Relaxed structures: Fm-3m HfC(100) on Pmmn Cu3Al(001)

8 cells of HfC(100) on 4 of Cu3Al(001), with [01-1] along [110]; the film is strained by +2.5% and −3.2% in the plane and +0.4% along its normal. The learned potential PET-MAD placed the film on the substrate, for up to three pairs of terminations. DFT then relaxed up to 6 Å on each side of the interface, with the rest of the substrate held and the rest of the film rigid, and the same atoms of each slab alone.

The strained slab of Fm-3m HfC(100) alone (40 C and 40 Hf atoms), relaxed in r2SCAN+rVV10:
80
Lattice="4.1751 5.0961 0 -8.3503 10.1922 0 0 0 22.4" pbc="T T F"
C 0.706 2.187 6.563
C -1.903 4.098 6.563
Hf 0.446 4.417 6.638
C 2.794 4.735 6.563
C -4.513 6.009 6.563
Hf -2.164 6.328 6.638
C 0.184 6.646 6.563
Hf 2.533 6.965 6.638
Hf -4.773 8.239 6.638
C -2.425 8.557 6.563
Hf -0.076 8.876 6.638
Hf -7.383 10.15 6.638
C -5.035 10.468 6.563
Hf -2.686 10.787 6.638
Hf -5.295 12.698 6.638
C -2.947 13.016 6.563
Hf 0.707 2.187 8.897
Hf -1.903 4.098 8.897
C 0.446 4.417 8.867
Hf 2.795 4.735 8.897
Hf -4.512 6.009 8.897
C -2.164 6.328 8.867
Hf 0.185 6.646 8.897
C 2.533 6.965 8.867
C -4.773 8.239 8.867
Hf -2.424 8.557 8.897
C -0.076 8.876 8.867
C -7.383 10.15 8.867
Hf -5.034 10.468 8.897
C -2.686 10.787 8.867
C -5.295 12.698 8.867
Hf -2.946 13.016 8.897
C 0.708 2.188 11.201
C -1.902 4.099 11.201
Hf 0.446 4.416 11.201
C 2.795 4.736 11.201
C -4.512 6.01 11.201
Hf -2.164 6.327 11.201
C 0.186 6.647 11.201
Hf 2.533 6.964 11.201
Hf -4.773 8.238 11.201
C -2.424 8.558 11.201
Hf -0.076 8.875 11.201
Hf -7.383 10.149 11.201
C -5.033 10.469 11.201
Hf -2.686 10.786 11.201
Hf -5.295 12.697 11.201
C -2.946 13.017 11.201
Hf 0.709 2.188 13.482
Hf -1.901 4.099 13.482
C 0.444 4.417 13.537
Hf 2.796 4.736 13.482
Hf -4.51 6.01 13.482
C -2.166 6.328 13.537
Hf 0.187 6.647 13.482
C 2.531 6.965 13.537
C -4.775 8.239 13.537
Hf -2.422 8.558 13.482
C -0.078 8.876 13.537
C -7.385 10.15 13.537
Hf -5.032 10.469 13.482
C -2.688 10.787 13.537
C -5.297 12.698 13.537
Hf -2.944 13.017 13.482
Hf 0.445 4.417 15.744
Hf -2.165 6.328 15.744
Hf 2.532 6.965 15.744
Hf -4.774 8.239 15.744
Hf -0.077 8.876 15.744
Hf -7.383 10.15 15.744
Hf -2.687 10.787 15.744
Hf -5.296 12.698 15.744
C 0.706 2.188 15.824
C -1.904 4.098 15.824
C 2.793 4.736 15.824
C -4.513 6.01 15.824
C 0.184 6.647 15.824
C -2.426 8.558 15.824
C -5.035 10.469 15.824
C -2.948 13.017 15.824

The interface (24 Al, 40 C, 72 Cu and 40 Hf atoms), relaxed in r2SCAN+rVV10:
176
Lattice="4.1751 5.0961 0 -8.3503 10.1922 0 0 0 38.4" pbc="T T F"
Cu -2.089 3.83 7.689
Cu 2.086 3.83 7.689
Cu -2.089 6.36 7.69
Cu 2.086 6.36 7.69
Cu -6.265 8.926 7.689
Cu -2.089 8.926 7.689
Cu -6.264 11.456 7.69
Cu -2.089 11.456 7.69
Al -0.001 2.549 8.212
Al -4.176 7.645 8.212
Al -0.001 7.645 8.212
Al -4.176 12.741 8.212
Cu 0 5.094 8.291
Cu 4.175 5.094 8.291
Cu -4.175 10.19 8.291
Cu 0 10.19 8.291
Cu 2.088 2.547 9.847
Al -2.086 5.096 9.833
Al 2.089 5.096 9.833
Cu -2.087 7.643 9.847
Cu 2.088 7.643 9.847
Al -6.261 10.192 9.833
Al -2.086 10.192 9.833
Cu -2.087 12.739 9.847
Cu 0 1.281 10.538
Cu -0.001 3.815 10.539
Cu -4.175 6.377 10.538
Cu 0 6.377 10.538
Cu -4.176 8.911 10.539
Cu -0.001 8.911 10.539
Cu -4.175 11.473 10.538
Cu -4.176 14.007 10.539
Cu -2.088 3.819 12.017
Cu 2.088 3.819 12.017
Cu -2.087 6.372 12.018
Cu 2.088 6.372 12.018
Cu -6.263 8.915 12.017
Cu -2.088 8.915 12.017
Cu -6.263 11.468 12.018
Cu -2.087 11.468 12.018
Cu 0 0 12.747
Cu -4.175 5.096 12.747
Cu 0 5.096 12.747
Cu -4.175 10.192 12.747
Al 0 2.548 12.76
Al -4.175 7.644 12.76
Al 0 7.644 12.76
Al -4.175 12.74 12.76
Cu -2.088 2.548 14.226
Cu 2.088 2.548 14.226
Al -2.088 5.096 14.213
Al 2.088 5.096 14.213
Cu -6.263 7.644 14.226
Cu -2.088 7.644 14.226
Al -6.263 10.192 14.213
Al -2.088 10.192 14.213
Cu 0.002 1.288 14.985
Cu 0.015 3.832 15.011
Cu -4.161 6.351 15.004
Cu -0.015 6.36 15.013
Cu -0.002 8.904 14.98
Cu -4.201 8.955 14.987
Cu -4.148 11.431 14.991
Cu -4.19 14.035 15.005
Cu -2.091 3.81 16.407
Cu 2.091 6.38 16.412
Cu -2.126 8.943 16.371
Cu -6.224 11.444 16.376
Cu 2.099 3.811 16.525
Cu -2.102 6.385 16.53
Cu -6.27 8.947 16.459
Cu -2.08 11.442 16.464
Al -4.191 7.723 17.11
Al -4.159 12.669 17.114
Cu -0.09 10.091 17.184
Cu -8.257 10.295 17.195
Al -0.028 2.575 17.254
Cu 0.001 5.1 17.26
Al 0.021 7.622 17.254
Cu -4.175 10.193 17.586
Al -2.118 4.964 18.631
Al 2.121 5.214 18.64
Cu -6.26 7.652 18.599
Cu -2.044 7.962 18.603
Cu -6.312 12.446 18.603
Cu 2.078 7.638 18.705
Cu -4.099 6.376 19.07
Cu -4.242 14.012 19.087
Cu 0.405 3.851 19.478
Cu -0.428 6.352 19.486
Cu -0.178 1.353 19.602
Cu -4.125 8.69 19.595
Cu 0.175 8.852 19.605
Al -6.301 10.066 19.554
Al -2.048 10.34 19.555
Cu -4.228 11.699 19.585
C 1.287 4.156 21.517
C -1.294 6.07 21.521
Hf -6.267 7.66 21.546
C -0.769 1.594 21.581
Hf -1.088 3.841 21.608
Hf 3.657 4.484 21.635
Hf -3.665 5.742 21.631
Hf 1.081 6.386 21.608
C -3.924 7.992 21.56
Hf -1.612 8.269 21.623
C 0.762 8.632 21.584
C -6.504 9.902 21.613
C -1.853 10.514 21.613
Hf -6.745 12.149 21.619
C -4.432 12.426 21.551
Hf -4.178 10.208 21.766
Hf -0.775 1.616 23.89
C 1.566 1.94 23.873
C -1.052 3.84 23.854
Hf 1.295 4.158 23.896
C 3.647 4.474 23.864
C -3.654 5.752 23.863
Hf -1.301 6.068 23.896
C 1.046 6.386 23.854
C -6.267 7.661 23.864
Hf -3.928 7.967 23.918
C -1.572 8.286 23.875
Hf 0.769 8.61 23.89
Hf -6.532 9.886 23.898
C -4.179 10.209 23.923
Hf -1.824 10.532 23.898
Hf -4.429 12.451 23.919
C -0.786 1.61 26.204
Hf 1.562 1.927 26.205
Hf -1.047 3.839 26.205
C 1.302 4.158 26.204
Hf 3.65 4.476 26.205
Hf -3.657 5.75 26.205
C -1.308 6.069 26.204
Hf 1.04 6.386 26.205
Hf -6.266 7.66 26.205
C -3.917 7.98 26.204
Hf -1.569 8.297 26.205
C 0.78 8.617 26.204
C -6.526 9.891 26.204
Hf -4.179 10.209 26.205
C -1.829 10.528 26.204
C -4.439 12.439 26.204
Hf -0.784 1.61 28.486
C 1.56 1.928 28.541
C -1.05 3.839 28.541
Hf 1.304 4.158 28.486
C 3.647 4.476 28.541
C -3.659 5.75 28.541
Hf -1.306 6.069 28.486
C 1.038 6.387 28.541
C -6.268 7.661 28.541
Hf -3.915 7.98 28.486
C -1.571 8.298 28.541
Hf 0.782 8.617 28.486
Hf -6.525 9.891 28.486
C -4.181 10.209 28.541
Hf -1.828 10.528 28.486
Hf -4.437 12.439 28.486
Hf 1.561 1.928 30.748
Hf -1.048 3.839 30.748
Hf 3.649 4.476 30.748
Hf -3.658 5.75 30.748
Hf 1.039 6.387 30.748
Hf -6.267 7.661 30.748
Hf -1.57 8.298 30.748
Hf -4.179 10.209 30.748
C -0.787 1.61 30.828
C 1.3 4.158 30.828
C -1.309 6.069 30.828
C -3.919 7.98 30.828
C 0.778 8.617 30.828
C -6.528 9.891 30.828
C -1.831 10.528 30.828
C -4.441 12.439 30.828
